Relaxed crystal structures

CdZn4Te4Se (Imm2), relaxed in HSE06:
{"group": "Imm2", "cell": {"a": 4.349, "b": 21.654, "c": 6.158}, "sites": [["Cd", "2a", 0, 0, 0], ["Zn", "4d", 0, 0.2026, 0.0328], ["Zn", "4d", 0, 0.4034, 0.0312], ["Te", "4d", 0, 0.1026, 0.2835], ["Te", "4d", 0, 0.3025, 0.2833], ["Se", "2b", 0, 0.5, 0.2476]]}

Cd2Zn2TeSe3 (C2), relaxed in HSE06:
{"group": "C2", "cell": {"a": 13.355, "b": 6.045, "c": 6.052, "beta": 116.43}, "sites": [["Cd", "4c", 0.1286, 0, 0.8695], ["Zn", "4c", 0.1302, 0.522, 0.3922], ["Te", "2a", 0, 0.2881, 0], ["Se", "2b", 0, 0.7373, 0.5], ["Se", "4c", 0.2499, 0.2629, 0.7247]]}
